Relaxed structures: Zn0.125Cd0.375Mg0.5Te/In0.8125Al0.1875Sb on Cd0.3125Mg0.6875Te(110)

Each layer is strained to the substrate's lattice, and an alloy is one quasirandom cell.

Bulk Zn0.125Cd0.375Mg0.5Te, strained in its (110) plane (6 Cd, 8 Mg, 16 Te and 2 Zn atoms), relaxed in r2SCAN+rVV10:
32
Lattice="9.1585 0 0 0 12.952 0 0 0 9.0351" pbc="T T T"
Te 2.288 4.839 1.121
Te 6.866 4.861 1.149
Mg 0.001 6.428 1.133
Mg 4.576 6.48 1.134
Te 6.957 11.463 1.132
Mg 4.579 12.949 1.137
Zn 0.014 12.95 1.139
Te 2.213 11.438 1.176
Te 0.001 1.492 3.386
Te 4.579 1.65 3.357
Mg 2.253 3.178 3.364
Mg 6.906 3.174 3.364
Te 0.035 8.097 3.354
Te 4.551 8.143 3.391
Cd 6.901 9.746 3.381
Mg 2.26 9.764 3.411
Zn 9.156 0.017 5.644
Te 2.323 4.803 5.635
Te 6.847 4.828 5.609
Cd 0.012 6.436 5.635
Mg 4.58 6.478 5.641
Te 2.173 11.423 5.641
Te 6.973 11.438 5.645
Cd 4.571 12.946 5.642
Te 0.018 1.466 7.911
Te 4.54 1.626 7.937
Mg 2.238 3.189 7.905
Cd 6.905 3.172 7.904
Te 0.002 8.069 7.932
Te 4.58 8.121 7.905
Cd 2.259 9.764 7.931
Cd 6.902 9.757 7.914

A superlattice of the two layers (6 Al, 12 Cd, 26 In, 16 Mg, 32 Sb, 32 Te and 4 Zn atoms), relaxed in r2SCAN:
128
Lattice="9.1585 0 0 0 12.952 0 0 0 36.2882" pbc="T T T"
Te 6.852 4.723 1.049
Zn 9.129 0.054 1.069
Mg 4.576 6.41 1.135
Mg 9.147 6.376 1.085
Te 2.185 11.425 1.106
Te 6.941 11.408 1.1
Mg 4.572 12.918 1.057
Te 2.291 4.79 1.182
Te 4.569 1.566 3.322
Mg 6.898 3.067 3.337
Te 0.027 8.009 3.329
Mg 2.248 9.689 3.311
Cd 6.902 9.673 3.344
Te 9.154 1.416 3.407
Mg 2.247 3.081 3.39
Te 4.545 8.077 3.375
Te 6.837 4.762 5.543
Te 2.325 4.738 5.622
Cd 0.01 6.367 5.622
Mg 4.572 6.41 5.618
Te 2.173 11.322 5.568
Te 6.969 11.358 5.612
Zn 0.002 12.88 5.631
Cd 4.561 12.863 5.612
Te 0.03 1.406 7.871
Te 4.545 1.546 7.908
Mg 2.256 3.119 7.88
Cd 6.906 3.107 7.853
Te 0 7.99 7.919
Te 4.579 8.029 7.885
Cd 2.264 9.681 7.872
Cd 6.895 9.674 7.88
Te 2.287 4.76 10.126
Te 6.868 4.78 10.147
Mg 4.573 6.389 10.146
Te 2.216 11.36 10.149
Te 6.954 11.391 10.122
Zn 0.016 12.879 10.116
Mg 4.578 12.867 10.145
Mg 0.004 6.351 10.153
Te 0.004 1.417 12.353
Te 4.58 1.559 12.374
Mg 2.261 3.088 12.354
Mg 6.902 3.082 12.359
Te 0.037 8.017 12.368
Te 4.55 8.06 12.389
Mg 2.265 9.675 12.37
Cd 6.899 9.666 12.366
Te 2.332 4.725 14.598
Te 6.838 4.741 14.587
Cd 0.006 6.334 14.643
Mg 4.583 6.377 14.622
Te 2.18 11.321 14.61
Te 6.973 11.34 14.639
Zn 0.001 12.856 14.58
Cd 4.572 12.85 14.671
Te 0.011 1.466 16.77
Mg 2.256 3.139 16.877
Te 0.002 8.004 16.928
Te 4.579 8.028 16.882
Te 4.566 1.574 16.967
Cd 6.911 3.209 16.986
Cd 2.275 9.714 16.957
Cd 6.886 9.704 16.96
Sb 2.285 4.824 19.109
Sb 6.873 4.875 19.214
Sb 2.296 11.326 19.212
Sb 6.862 11.346 19.189
In 4.554 6.457 19.302
In 0.005 12.947 19.281
In 0.027 6.465 19.352
In 4.574 12.942 19.356
Sb 0.006 1.759 21.484
In 2.329 3.366 21.506
In 6.829 9.809 21.536
Sb 4.575 1.652 21.626
In 6.833 3.345 21.573
Sb 4.584 8.089 21.616
Sb 0 8.217 21.552
In 2.333 9.816 21.587
Al 4.597 0.122 23.825
In 9.143 0.12 23.78
Sb 2.375 5.019 23.79
Al 4.595 6.534 23.818
In 9.139 6.534 23.81
Sb 2.38 11.543 23.828
Sb 6.779 11.505 23.79
Sb 6.782 4.945 23.913
Sb 4.67 1.717 25.993
In 2.316 3.313 26.038
Sb 4.579 8.111 25.989
In 6.839 9.802 26.037
Sb 9.07 1.8 26.054
Al 6.843 3.323 26.064
Sb 0.001 8.209 26.061
In 2.322 9.807 26.051
In 4.593 0.105 28.326
In 9.146 0.11 28.342
Sb 6.86 4.847 28.28
In 4.597 6.532 28.338
In 9.14 6.535 28.331
Sb 2.296 4.919 28.351
Sb 2.3 11.422 28.353
Sb 6.86 11.398 28.352
Sb 9.157 8.178 30.632
Sb 4.582 1.64 30.692
Sb 0.004 1.73 30.662
In 2.323 3.332 30.676
In 6.842 3.328 30.673
Sb 4.593 8.068 30.722
In 2.33 9.79 30.667
In 6.84 9.782 30.658
Al 4.6 0.136 32.903
Sb 2.373 5.035 32.929
In 9.141 6.568 32.939
Sb 2.386 11.54 32.901
Sb 6.78 11.513 32.883
In 9.148 0.115 32.968
Sb 6.795 4.951 33
Al 4.603 6.557 32.956
In 2.312 9.731 35.048
In 6.844 9.725 35.046
Sb 4.688 1.639 35.109
In 2.319 3.19 35.059
Al 6.845 3.241 35.082
Sb 4.578 8.056 35.17
Sb 9.157 8.159 35.239
Sb 9.064 1.71 35.295
